Relaxed structures from a DFT study of interstitial As in GaAs (F-43m)

They can include metastable forms and reference structures, such as a clean host or a free molecule. Learned potentials proposed many of the starting structures, and made any amorphous part.

A periodic cell (As129Ga128, charge +1), relaxed in r2SCAN:
257
Lattice="-11.3357 11.3357 11.3357 11.3357 -11.3357 11.3357 11.3357 11.3357 -11.3357" pbc="T T T"
Ga 11.335 8.5 -8.5
Ga 8.499 11.337 -8.499
As 9.905 9.905 -7.087
Ga 17 5.666 -5.669
Ga 8.491 8.494 -5.671
Ga 14.159 8.489 -5.657
Ga 11.306 11.305 -5.653
Ga 8.492 14.165 -5.663
As 9.911 7.079 -4.257
As 7.084 9.924 -4.262
As 15.584 7.08 -4.248
As 12.736 9.895 -4.237
As 9.909 12.748 -4.247
Ga 5.664 8.514 -2.853
Ga 17.001 2.836 -2.834
Ga 8.499 5.665 -2.847
Ga 14.167 5.664 -2.832
Ga 11.319 8.483 -2.828
Ga 8.493 11.333 -2.831
Ga 5.664 14.177 -2.838
Ga 2.833 17.007 -2.834
As 4.258 9.984 -1.482
As 1.417 1.419 -1.418
As 18.418 1.423 -1.414
As 15.584 4.249 -1.417
As 4.246 4.26 -1.436
As 9.942 4.257 -1.448
As 7.09 7.099 -1.437
As 12.749 7.078 -1.413
As 9.914 9.918 -1.416
As 7.084 12.763 -1.423
As 4.248 15.59 -1.42
As 1.42 18.423 -1.413
Ga 8.551 2.81 -0.064
Ga 2.794 8.616 -0.115
Ga 0.002 0.004 0.003
Ga 17.005 0.005 0.004
Ga 14.169 2.832 -0.002
Ga 2.831 2.854 -0.021
Ga 5.639 5.712 -0.042
Ga 11.338 5.663 0
Ga 17 5.662 0.002
Ga 8.499 8.505 -0.004
Ga 14.161 8.463 0.038
Ga 11.319 11.329 0.018
Ga 5.664 11.354 -0.012
Ga 2.832 14.175 -0.004
Ga 8.491 14.172 0.008
Ga 0.016 17.01 0.019
Ga 5.665 17.004 -0.002
As 7.143 4.271 1.324
As 4.197 7.226 1.275
As 1.417 -1.416 1.418
As 18.418 -1.412 1.421
As 4.225 1.402 1.401
As 9.928 1.407 1.405
As 15.584 1.419 1.417
As 21.251 1.417 1.415
As 1.372 4.246 1.38
As 12.751 4.248 1.417
As 18.418 4.249 1.417
As 9.92 7.089 1.413
As 15.587 7.063 1.438
As 1.4 9.944 1.4
As 7.089 9.938 1.403
As 12.749 9.914 1.423
As 4.249 12.759 1.412
As 1.424 15.586 1.426
As 7.078 15.589 1.419
As -1.417 18.423 1.419
Ga 5.865 2.669 2.669
Ga 2.668 5.845 2.658
Ga 17.001 -2.832 2.834
Ga 8.552 -0.061 2.81
Ga 14.168 0 2.83
Ga -0.024 2.84 2.838
Ga 11.337 2.828 2.825
Ga 17.001 2.835 2.832
Ga 8.518 5.669 2.832
Ga 14.165 5.658 2.844
Ga -0.03 8.534 2.817
Ga 5.638 8.542 2.789
Ga 11.338 8.502 2.839
Ga 2.822 11.35 2.822
Ga 8.498 11.348 2.837
Ga -0.003 14.174 2.835
Ga 5.664 14.173 2.834
Ga -2.836 17.006 2.835
Ga 2.837 17.004 2.838
Ga 2.831 -0.019 2.852
As 4.819 5.071 3.431
As 15.584 -1.414 4.247
As 1.37 1.381 4.244
As 12.75 1.419 4.246
As 18.419 1.419 4.247
As -1.434 4.252 4.25
As 9.923 4.252 4.249
As 15.588 4.252 4.249
As 7.141 7.175 4.231
As 4.247 9.937 4.241
As 9.942 9.948 4.245
As 1.414 12.757 4.25
As -1.42 15.587 4.25
As 4.247 -1.433 4.259
As 9.943 -1.446 4.255
As 7.146 1.327 4.269
As -4.253 7.085 4.252
As 1.37 7.122 4.256
As 12.751 7.085 4.254
As -1.43 9.934 4.251
As 7.081 12.758 4.252
As 4.251 15.587 4.25
As 1.414 18.418 4.25
As 4.813 3.437 5.067
Ga 2.831 8.523 5.648
Ga 8.498 -2.844 5.663
Ga 14.167 -2.83 5.662
Ga 5.64 -0.038 5.709
Ga 11.339 0.001 5.661
Ga 17 0.004 5.66
Ga 8.521 2.833 5.667
Ga 14.165 2.846 5.655
Ga -0.025 5.664 5.662
Ga 11.336 5.676 5.674
Ga -2.837 8.502 5.663
Ga 8.55 8.565 5.691
Ga 0 11.339 5.664
Ga 5.668 11.345 5.669
Ga -2.835 14.169 5.664
Ga 2.837 14.171 5.662
Ga -0.002 17.001 5.664
Ga 2.665 2.662 5.842
Ga 5.865 5.832 5.836
As 9.911 -4.255 7.076
As 15.584 -4.246 7.078
As 7.089 -1.434 7.097
As 12.75 -1.411 7.076
As 9.922 1.413 7.088
As 15.587 1.441 7.06
As -4.253 4.254 7.083
As 1.369 4.259 7.122
As 12.75 4.256 7.083
As -1.421 7.087 7.085
As 4.225 7.101 7.101
As 9.927 7.096 7.094
As -4.254 9.915 7.079
As 1.417 9.92 7.082
As 7.084 9.934 7.094
As -1.417 12.752 7.081
As 4.249 12.755 7.083
As -4.254 15.585 7.079
As 1.423 15.588 7.074
As 7.078 15.586 7.081
As 4.197 1.281 7.221
As 7.146 4.23 7.175
Ga 11.335 -8.498 8.499
Ga 8.492 -5.669 8.492
Ga 14.158 -5.656 8.487
Ga 5.664 -2.851 8.512
Ga 11.319 -2.826 8.481
Ga 8.499 -0.002 8.504
Ga 14.162 0.041 8.46
Ga -0.031 2.819 8.533
Ga 5.64 2.791 8.541
Ga 11.339 2.84 8.501
Ga 2.83 5.649 8.522
Ga -2.837 5.665 8.5
Ga -5.667 8.498 8.497
Ga 0.002 8.499 8.497
Ga 5.673 8.517 8.516
Ga 11.346 8.512 8.509
Ga -8.499 11.339 8.5
Ga -2.831 11.325 8.49
Ga 2.837 11.337 8.498
Ga 8.504 11.347 8.512
Ga -5.667 14.169 8.492
Ga 0.016 14.164 8.482
Ga 2.795 -0.111 8.612
Ga 8.552 5.692 8.563
As 9.906 -7.085 9.903
As 7.085 -4.26 9.922
As 12.736 -4.235 9.893
As 9.915 -1.415 9.916
As 1.4 1.402 9.942
As 7.089 1.404 9.937
As 12.75 1.425 9.912
As 4.247 4.243 9.935
As 9.943 4.246 9.948
As -1.431 4.253 9.933
As -4.253 7.081 9.914
As 1.417 7.084 9.918
As 7.085 7.094 9.932
As -7.086 9.914 9.913
As -1.415 9.915 9.913
As 4.249 9.925 9.923
As 9.921 9.924 9.922
As -4.251 12.744 9.903
As 1.42 12.751 9.913
As 4.257 -1.479 9.981
Ga 8.499 -8.497 11.335
Ga 11.307 -5.651 11.304
Ga 8.494 -2.83 11.331
Ga 11.319 0.02 11.327
Ga 2.823 2.823 11.348
Ga 8.498 2.839 11.346
Ga -0.001 5.666 11.337
Ga 5.668 5.67 11.343
Ga -8.499 8.502 11.338
Ga -2.831 8.492 11.324
Ga 2.836 8.5 11.336
Ga 8.505 8.513 11.345
Ga -5.662 11.322 11.321
Ga 0.01 11.328 11.326
Ga 5.664 -0.011 11.353
As 9.91 -4.245 12.747
As -4.25 9.905 12.743
As 1.42 9.915 12.75
As 7.085 -1.421 12.761
As -1.424 1.423 12.758
As 4.248 1.414 12.758
As 9.912 1.425 12.757
As 1.414 4.251 12.755
As 7.081 4.253 12.756
As -7.086 7.084 12.752
As -1.417 7.082 12.75
As 4.25 7.085 12.753
Ga 8.492 -5.662 14.163
Ga 5.664 -2.837 14.175
Ga 2.831 -0.003 14.173
Ga 8.492 0.009 14.17
Ga -0.003 2.837 14.172
Ga 5.664 2.835 14.171
Ga -2.836 5.666 14.167
Ga 2.837 5.664 14.169
Ga -5.667 8.494 14.167
Ga 0.016 8.483 14.163
As 4.248 -1.418 15.588
As 1.423 1.427 15.585
As 7.078 1.421 15.587
As -1.421 4.252 15.585
As 4.251 4.251 15.586
As -4.255 7.081 15.584
As 1.424 7.076 15.587
As 7.078 7.082 15.584
Ga 5.666 -5.666 17.003
Ga 2.833 -2.832 17.005
Ga 0.015 0.019 17.008
Ga 5.665 0 17.001
Ga -2.835 2.837 17.004
Ga 2.836 2.839 17.002
Ga -0.003 5.666 16.999
Ga 5.664 5.668 17
As 4.249 -4.251 18.419
As 1.42 -1.411 18.422
As -1.417 1.421 18.421
As 4.249 1.418 18.418
As 1.414 4.252 18.416

A periodic cell (As129Ga128, charge +1), relaxed in HSE06:
257
Lattice="-11.3671 11.3671 11.3671 11.3671 -11.3671 11.3671 11.3671 11.3671 -11.3671" pbc="T T T"
Ga 11.342 8.555 -8.528
Ga 8.525 11.377 -8.525
As 7.112 7.121 -7.1
As 12.741 7.147 -7.094
As 9.937 9.966 -7.097
As 7.105 12.781 -7.098
Ga 5.703 5.7 -5.673
Ga 11.348 5.694 -5.679
Ga 17.047 5.683 -5.679
Ga 8.526 8.539 -5.678
Ga 8.523 14.198 -5.676
As 4.262 7.106 -4.259
As 9.938 7.115 -4.253
As 7.098 9.951 -4.255
As 7.113 4.277 -4.247
As 12.759 4.277 -4.248
As 7.112 15.613 -4.244
Ga 11.348 2.846 -2.83
Ga 17.048 2.845 -2.842
Ga 5.703 2.852 -2.825
Ga 8.523 5.7 -2.824
Ga 14.212 5.681 -2.844
Ga 5.675 8.531 -2.841
Ga 11.382 8.517 -2.847
Ga 8.523 11.367 -2.841
Ga 5.673 14.207 -2.833
Ga 2.84 17.052 -2.842
As 4.184 9.933 -1.469
As 7.112 1.425 -1.403
As 12.741 1.43 -1.378
As 4.262 4.265 -1.419
As 9.938 4.271 -1.409
As 15.63 4.262 -1.419
As 7.099 7.126 -1.398
As 12.802 7.106 -1.419
As 9.963 9.951 -1.426
As 7.087 12.765 -1.406
As 4.25 15.626 -1.416
As 1.421 18.468 -1.415
Ga 5.545 11.388 -0.077
Ga 0.006 0.003 -0.005
Ga 5.707 0.003 0.03
Ga 11.342 -0.004 0.031
Ga 2.84 2.843 0.003
Ga 8.526 2.847 0.014
Ga 14.208 2.84 0.003
Ga 19.896 2.833 -0.008
Ga 5.675 5.684 0.007
Ga 11.382 5.678 -0.008
Ga 2.797 8.518 -0.006
Ga 8.568 8.529 0.005
Ga 2.782 14.227 -0.024
Ga 8.497 14.172 0.039
Ga 5.674 17.041 0.005
As 6.866 9.825 1.301
As 1.42 -1.417 1.42
As 7.113 -1.427 1.44
As 12.787 -1.423 1.426
As 18.48 -1.402 1.415
As 4.261 1.424 1.424
As 9.937 1.427 1.441
As 15.629 1.419 1.42
As 21.313 1.415 1.416
As 1.394 4.242 1.417
As 18.479 4.248 1.417
As 7.098 4.27 1.427
As 12.798 4.266 1.426
As 4.185 7.056 1.408
As 9.963 7.099 1.426
As 1.386 9.941 1.416
As 4.178 12.799 1.403
As 1.389 15.645 1.42
As 4.254 18.469 1.425
As 7.082 15.612 1.452
Ga 11.373 -2.847 2.845
Ga 17.074 -2.813 2.846
Ga 2.841 0.001 2.843
Ga 14.208 0.001 2.843
Ga -0.012 2.827 2.845
Ga 5.676 2.846 2.845
Ga 11.373 2.847 2.843
Ga 17.063 2.826 2.839
Ga 14.26 5.65 2.839
Ga -2.842 5.67 2.842
Ga 8.523 5.684 2.843
Ga 11.518 8.429 2.769
Ga -0.024 8.514 2.843
Ga -2.843 11.367 2.843
Ga 2.782 11.368 2.843
Ga -0.023 14.217 2.84
Ga 5.467 14.341 2.806
Ga -2.842 17.065 2.842
Ga 2.764 17.115 2.836
Ga 8.525 -0.001 2.853
Ga 2.791 5.649 2.852
Ga 5.546 8.448 2.864
Ga 7.532 11.418 2.893
As 9.702 11.992 3.468
As 7.087 7.119 4.241
As 4.262 -1.422 4.261
As 9.946 -1.427 4.257
As 15.629 -1.418 4.266
As 1.422 1.42 4.266
As 7.105 1.427 4.256
As 12.789 1.424 4.263
As -1.429 4.248 4.268
As 15.658 4.24 4.271
As 4.253 4.267 4.264
As 9.949 4.272 4.26
As -4.253 7.092 4.269
As 1.384 7.086 4.268
As 12.862 7.06 4.273
As -1.432 9.939 4.269
As 4.178 9.928 4.274
As -4.254 12.793 4.268
As 1.387 12.794 4.27
As -1.432 15.639 4.266
As 4.144 15.725 4.287
As 10.27 9.805 4.353
As 6.638 12.974 4.449
Ga 8.497 8.563 5.647
Ga 8.528 14.147 5.622
Ga 8.529 -2.85 5.675
Ga 2.841 -2.839 5.683
Ga 14.207 -2.84 5.686
Ga 0.006 0.001 5.689
Ga 5.696 -0.003 5.669
Ga 11.355 0.003 5.669
Ga 17.043 0.003 5.688
Ga 2.841 2.841 5.687
Ga 8.523 2.849 5.673
Ga 14.208 2.845 5.683
Ga -5.664 5.668 5.693
Ga -0.02 5.666 5.696
Ga 5.673 5.692 5.682
Ga 11.372 5.691 5.675
Ga -2.842 8.512 5.697
Ga 2.782 8.5 5.703
Ga -5.661 11.367 5.696
Ga -0.023 11.364 5.693
Ga -2.843 14.218 5.693
Ga 2.791 14.22 5.695
Ga 5.467 11.331 5.816
As 4.262 -4.262 7.105
As 9.942 -4.281 7.09
As 1.431 -1.416 7.108
As 7.112 -1.425 7.091
As 12.761 -1.426 7.084
As -1.418 1.417 7.115
As 4.291 1.428 7.082
As 9.938 1.425 7.09
As 15.621 1.421 7.109
As 1.418 4.259 7.112
As 7.112 4.28 7.088
As 12.785 4.27 7.102
As -7.077 7.087 7.118
As -1.431 7.084 7.126
As 4.25 7.109 7.101
As 9.95 7.146 7.071
As -4.253 9.94 7.118
As 1.389 9.945 7.121
As 7.082 9.977 7.087
As -7.069 12.792 7.124
As -1.432 12.79 7.115
As 9.964 12.753 7.078
As 7.112 15.6 7.075
As 4.144 12.811 7.2
Ga 8.517 -5.703 8.506
Ga 14.206 -5.685 8.525
Ga 11.352 -2.851 8.512
Ga 5.701 -2.849 8.513
Ga 2.893 -0.003 8.492
Ga 8.525 0 8.512
Ga 14.158 0.009 8.492
Ga 0.005 2.833 8.533
Ga 5.703 2.851 8.511
Ga 11.347 2.854 8.509
Ga 2.84 5.683 8.528
Ga 8.527 5.713 8.501
Ga -5.667 8.517 8.54
Ga -0.019 8.52 8.537
Ga 5.674 8.53 8.516
Ga 11.378 8.528 8.537
Ga -2.842 11.367 8.541
Ga 8.528 11.372 8.522
Ga -2.84 5.659 8.555
Ga -8.451 11.38 8.586
Ga 2.764 11.36 8.59
As 9.942 -7.119 9.929
As 7.111 -4.276 9.933
As 12.766 -4.275 9.935
As 4.296 -1.422 9.931
As 9.936 -1.428 9.934
As 1.495 1.431 9.903
As 7.114 1.427 9.934
As 12.751 1.425 9.928
As 4.29 4.275 9.93
As 9.936 4.284 9.927
As 1.421 7.11 9.943
As 7.108 7.123 9.932
As 4.254 9.95 9.944
As 9.949 9.951 9.94
As -9.939 12.789 9.943
As 7.101 12.786 9.938
As -1.417 4.229 9.989
As -4.259 7.089 9.965
As -7.061 9.939 9.985
As -1.429 9.942 9.963
Ga 2.903 -2.865 11.345
Ga 0.151 -0.073 11.272
Ga 5.701 -5.697 11.361
Ga 11.352 -5.697 11.358
Ga 8.524 -2.852 11.358
Ga 5.706 0 11.359
Ga 11.343 0 11.357
Ga 2.893 2.851 11.355
Ga 8.525 2.855 11.354
Ga 0.011 5.694 11.37
Ga 5.7 5.697 11.359
Ga 11.348 5.695 11.362
Ga -8.523 8.528 11.37
Ga -2.844 8.519 11.38
Ga 2.844 8.527 11.371
Ga 8.523 8.538 11.362
Ga 5.679 11.369 11.362
As -1.098 1.51 12.648
As 4.296 -4.279 12.788
As 9.936 -4.276 12.782
As 1.514 -1.436 12.773
As 7.114 -1.425 12.784
As 4.296 1.428 12.783
As 9.935 1.426 12.782
As 7.114 4.276 12.782
As 1.544 4.36 12.754
As -1.418 7.097 12.794
As 4.306 7.143 12.782
As 9.938 7.12 12.785
Ga 5.706 -2.851 14.21
Ga 2.9 0.01 14.219
Ga 5.706 2.854 14.21
Ga 0.189 2.965 14.19
Ga -2.839 5.68 14.215
Ga 2.916 5.743 14.222
Ga -5.688 8.52 14.212
As 4.296 -1.427 15.637
As 1.497 1.435 15.645
As -1.403 4.236 15.595
As 4.298 4.282 15.635
As -4.266 7.096 15.629
As 1.428 7.1 15.631
Ga 0.002 5.667 17.043
Ga 2.893 -2.855 17.061
Ga 2.9 2.857 17.067
Ga 0.189 -0.02 17.175
As 1.431 4.255 18.464
As 1.544 -1.456 18.569
Ga 0.002 2.833 19.877

A periodic cell (As129Ga128, net moment 1 μB), relaxed in HSE06:
257
Lattice="-11.3671 11.3671 11.3671 11.3671 -11.3671 11.3671 11.3671 11.3671 -11.3671" pbc="T T T"
Ga 11.367 8.524 -8.523
As 12.788 7.105 -7.102
As 9.931 9.931 -7.106
Ga 5.683 5.68 -5.681
Ga 11.367 5.683 -5.684
Ga 17.047 5.685 -5.687
Ga 8.516 8.515 -5.684
Ga 14.203 8.525 -5.677
Ga 11.336 11.342 -5.675
Ga 8.512 14.203 -5.678
As 7.104 4.262 -4.259
As 4.263 7.104 -4.263
As 9.941 7.098 -4.264
As 15.628 7.104 -4.263
As 7.104 9.946 -4.268
As 12.776 9.934 -4.252
As 9.934 12.783 -4.258
Ga 5.686 2.843 -2.835
Ga 8.525 5.682 -2.842
Ga 14.208 5.683 -2.842
Ga 5.686 8.527 -2.848
Ga 11.357 8.514 -2.838
Ga 8.518 11.362 -2.837
Ga 5.682 14.213 -2.841
Ga 2.843 17.054 -2.839
As 4.274 10.018 -1.493
As 1.424 1.427 -1.412
As 7.112 1.422 -1.42
As 4.26 4.274 -1.423
As 9.971 4.263 -1.443
As 15.628 4.26 -1.424
As 7.105 7.104 -1.422
As 12.787 7.1 -1.418
As 9.943 9.943 -1.418
As 1.425 12.794 -1.424
As 7.104 12.793 -1.42
As 4.263 15.632 -1.419
As 1.43 18.477 -1.412
Ga 2.795 8.655 -0.13
Ga 0.002 0.002 0.002
Ga 5.69 0.007 0.008
Ga 8.568 2.839 -0.029
Ga 14.209 2.839 -0.003
Ga 19.884 2.842 -0.006
Ga 2.842 2.866 0.001
Ga 5.655 5.711 0.005
Ga 11.368 5.681 0.001
Ga 17.047 5.68 -0.002
Ga 8.523 8.523 0.002
Ga 14.205 8.496 0.029
Ga 5.686 11.374 -0.002
Ga 11.357 11.363 0.011
Ga 2.845 14.21 0.002
Ga 8.516 14.209 0.01
Ga 0.03 17.055 0.029
As 4.188 7.264 1.261
As 1.421 -1.418 1.426
As 18.468 -1.422 1.422
As 4.247 1.425 1.432
As 9.965 1.408 1.41
As 15.629 1.418 1.417
As 21.301 1.416 1.415
As 1.335 4.261 1.363
As 7.141 4.253 1.379
As 12.789 4.26 1.42
As 18.467 4.261 1.417
As 9.946 7.102 1.423
As 15.632 7.088 1.437
As 7.105 9.947 1.421
As 12.787 9.943 1.425
As 1.397 9.974 1.404
As 4.263 12.788 1.421
As 9.941 12.789 1.427
As 1.438 15.628 1.439
As 7.099 15.631 1.427
As -1.419 18.472 1.424
Ga 2.597 5.894 2.632
Ga 5.687 -2.838 2.841
Ga 8.603 -0.066 2.834
Ga 14.21 -0.003 2.838
Ga 19.886 -0.004 2.842
Ga 5.823 2.711 2.796
Ga -0.036 2.847 2.841
Ga 11.369 2.837 2.836
Ga 17.048 2.84 2.838
Ga 8.527 5.679 2.846
Ga 14.206 5.678 2.847
Ga 5.655 8.521 2.814
Ga 11.368 8.524 2.844
Ga -0.053 8.573 2.826
Ga 2.833 11.371 2.834
Ga 8.525 11.367 2.844
Ga 0 14.211 2.846
Ga 5.683 14.207 2.845
Ga -2.842 17.05 2.842
Ga 2.839 -0.007 2.858
Ga 2.851 17.053 2.852
As 4.733 5.19 3.336
As 9.993 -1.466 4.267
As 4.264 -1.423 4.271
As 15.63 -1.423 4.26
As 7.207 1.322 4.269
As 1.366 1.391 4.253
As 12.791 1.422 4.257
As 18.468 1.419 4.259
As -1.447 4.264 4.261
As 9.954 4.262 4.263
As 15.633 4.267 4.258
As 7.141 7.146 4.272
As 12.789 7.105 4.265
As 1.335 7.162 4.265
As 4.26 9.948 4.252
As -1.45 9.975 4.266
As 9.971 9.969 4.262
As 1.419 12.788 4.263
As 7.104 12.784 4.263
As -1.422 15.631 4.264
As 4.266 15.628 4.264
As 4.777 3.509 5.016
Ga 8.525 -2.847 5.678
Ga 14.212 -2.844 5.682
Ga 5.678 -0.005 5.704
Ga 11.377 -0.003 5.679
Ga 17.049 -0.001 5.679
Ga 8.549 2.834 5.691
Ga 14.207 2.856 5.669
Ga -5.686 5.687 5.685
Ga -0.036 5.684 5.678
Ga 11.369 5.689 5.688
Ga -2.85 8.531 5.683
Ga 2.842 8.524 5.659
Ga 8.568 8.554 5.686
Ga -5.688 11.371 5.686
Ga 0 11.367 5.685
Ga 5.686 11.361 5.682
Ga -2.842 14.21 5.686
Ga 2.846 14.206 5.679
Ga 8.525 14.206 5.683
Ga 2.682 2.695 5.831
Ga 5.823 5.729 5.814
As 12.786 -7.105 7.105
As 9.937 -4.267 7.093
As 7.108 -1.429 7.109
As 12.792 -1.418 7.098
As 9.962 1.414 7.111
As 15.634 1.448 7.077
As -4.266 4.266 7.106
As 1.366 4.273 7.134
As 12.791 4.268 7.103
As -7.105 7.108 7.108
As -1.433 7.11 7.109
As 4.247 7.093 7.1
As 9.965 7.116 7.117
As -4.267 9.949 7.106
As 1.424 9.938 7.098
As 7.112 9.945 7.103
As -7.104 12.793 7.11
As -1.42 12.787 7.105
As 4.264 12.782 7.099
As 1.43 15.63 7.095
As 7.094 15.626 7.094
As 4.224 1.315 7.21
As 7.207 4.256 7.203
Ga 11.367 -8.527 8.525
Ga 8.507 -5.685 8.507
Ga 14.2 -5.676 8.522
Ga 5.683 -2.85 8.528
Ga 11.349 -2.834 8.503
Ga 8.525 0.001 8.525
Ga 14.207 0.044 8.481
Ga 5.678 2.822 8.531
Ga 11.378 2.846 8.528
Ga -2.848 5.683 8.529
Ga 2.839 5.667 8.532
Ga -5.685 8.529 8.53
Ga 0.002 8.523 8.523
Ga 5.69 8.517 8.518
Ga 11.381 8.533 8.533
Ga -8.52 11.374 8.533
Ga -2.842 11.364 8.525
Ga 2.847 11.359 8.518
Ga 8.525 11.367 8.528
Ga 0.016 14.206 8.511
Ga 5.679 14.206 8.521
Ga 2.824 -0.085 8.61
Ga -0.031 2.833 8.551
Ga 8.603 5.691 8.591
As 9.918 -7.108 9.917
As 7.101 -4.268 9.944
As 12.764 -4.246 9.919
As 9.942 -1.417 9.942
As 4.264 4.254 9.948
As -4.266 7.103 9.947
As 1.421 7.1 9.944
As 7.115 7.105 9.95
As -1.418 9.943 9.944
As 4.268 9.937 9.939
As 9.949 9.949 9.949
As 1.43 12.782 9.937
As 7.1 12.787 9.943
As 4.271 -1.471 9.996
As 1.409 1.41 9.959
As 7.108 1.416 9.954
As -1.437 4.264 9.962
As 9.993 4.258 9.991
As -7.099 9.954 9.955
Ga 11.314 -5.667 11.319
Ga 8.512 -2.834 11.359
Ga 5.683 -0.002 11.375
Ga 11.349 0.022 11.359
Ga 2.836 2.835 11.367
Ga 8.525 2.847 11.372
Ga -5.686 5.685 11.371
Ga 0 5.681 11.368
Ga 5.687 5.684 11.363
Ga -8.519 8.531 11.373
Ga -2.84 8.521 11.362
Ga 2.848 8.519 11.361
Ga 8.527 8.53 11.371
Ga 0.014 11.36 11.359
Ga 5.682 11.363 11.363
As 9.927 -4.253 12.778
As 7.101 -1.419 12.793
As 4.26 1.421 12.789
As 9.937 1.432 12.793
As 1.421 4.261 12.787
As 7.102 4.265 12.788
As -7.102 7.108 12.793
As -1.419 7.101 12.787
As 4.265 7.099 12.784
As -4.252 9.943 12.787
As 1.43 9.937 12.783
Ga 8.511 -5.676 14.201
Ga 5.68 -2.84 14.212
Ga 2.841 0 14.21
Ga 8.507 0.019 14.21
Ga 0 2.842 14.209
Ga 5.68 2.845 14.207
Ga -2.842 5.683 14.209
Ga 2.851 5.673 14.206
Ga 0.03 8.496 14.204
Ga 5.682 8.521 14.207
As 7.1 -4.259 15.632
As 4.261 -1.418 15.632
As 1.43 1.43 15.629
As 7.094 1.431 15.633
As -1.422 4.261 15.629
As 4.266 4.261 15.631
As -4.265 7.105 15.627
As 1.438 7.086 15.632
As 7.099 7.099 15.629
Ga 0 5.679 17.048
Ga 2.842 -2.839 17.053
Ga 0.016 0.015 17.054
Ga 2.846 2.846 17.053
As 1.43 -1.412 18.477
As -1.42 1.42 18.472
